Relaxed structures: AlSb/AlAs0.375Sb0.625 on AlAs0.375Sb0.625(001)

Each layer is strained to the substrate's lattice, and an alloy is one quasirandom cell.

A superlattice of the two layers (Al48As11Sb37), relaxed in r2SCAN:
96
Lattice="8.4528 0 0 0 8.4528 0 0 0 36.9543" pbc="T T T"
Al 4.193 0.007 0.673
Al 0.032 0.101 0.741
Al 0.032 4.125 0.741
Al 4.193 4.22 0.673
Sb 2.132 0.017 2.334
Sb 6.321 0.017 2.27
Sb 2.132 4.209 2.334
Sb 6.321 4.209 2.27
Al 2.137 2.113 3.935
Al 6.315 2.113 3.891
Al 2.113 6.34 3.899
Al 6.341 6.34 3.857
Sb 4.237 2.113 5.527
Sb 8.441 2.113 5.483
Sb 4.237 6.34 5.479
Sb 8.443 6.34 5.479
Al 8.45 -0.001 7.081
Al 4.23 4.238 7.096
Al 8.45 4.227 7.081
Al 4.23 8.441 7.096
Sb 2.11 4.229 8.685
Sb 6.344 4.229 8.684
Sb 2.11 8.45 8.685
Sb 6.344 8.45 8.684
Al 2.114 2.113 10.284
Al 6.341 2.113 10.274
Al 2.113 6.34 10.288
Al 6.341 6.34 10.277
Sb 4.236 2.113 11.877
Sb 8.446 2.113 11.877
Sb 4.235 6.34 11.878
Sb 8.445 6.34 11.875
Al 4.244 0 13.476
Al 4.244 4.226 13.476
Al 8.438 4.23 13.47
Al 8.438 8.449 13.47
Sb 2.111 4.231 15.035
Sb 2.111 8.448 15.035
Sb 6.345 4.231 15.102
Sb 6.345 8.448 15.102
Al 2.098 2.113 16.61
Al 2.116 6.34 16.629
Al 6.354 2.113 16.702
Al 6.342 6.34 16.719
Sb 4.182 2.113 18.22
Sb 0.046 2.113 18.273
Sb 0.048 6.34 18.273
Sb 4.185 6.34 18.271
Al 4.11 0.026 19.837
Al 4.11 4.201 19.837
Al 0.127 -0.001 19.873
Al 0.127 4.227 19.873
As 2.135 0.016 21.345
Sb 6.328 0.018 21.306
As 2.135 4.21 21.345
Sb 6.328 4.208 21.306
Al 2.194 6.34 22.696
Al 2.126 2.113 22.759
Al 6.233 6.34 22.844
Al 6.337 2.113 22.907
As 0.035 2.113 24.195
As 4.196 2.113 24.2
As 4.179 6.34 24.21
Sb 0.024 6.34 24.258
Al 4.208 0.007 25.573
Al 4.208 4.22 25.573
Al 0.011 0.137 25.692
Al 0.011 4.09 25.692
Sb 2.15 0.045 27.224
Sb 6.298 0.043 27.227
Sb 2.15 4.181 27.224
Sb 6.298 4.184 27.227
Al 2.116 6.34 28.732
Al 6.34 6.34 28.779
Al 2.231 2.113 28.86
Al 6.207 2.113 28.9
Sb 0.024 2.113 30.346
Sb 4.197 6.34 30.349
As 4.187 2.113 30.36
Sb 0.034 6.34 30.353
Al 4.126 0.114 31.83
Al 4.126 4.113 31.83
Al 0.119 0.007 31.945
Al 0.119 4.22 31.945
As 2.164 0.035 33.36
Sb 6.309 0.038 33.352
As 2.164 4.191 33.36
Sb 6.309 4.189 33.352
Al 2.229 6.34 34.688
Al 2.132 2.113 34.797
Al 6.199 6.34 34.864
Al 6.339 2.113 34.978
As 0.052 2.113 36.243
Sb 0.036 6.34 36.215
As 4.186 2.113 36.259
As 4.165 6.34 36.259
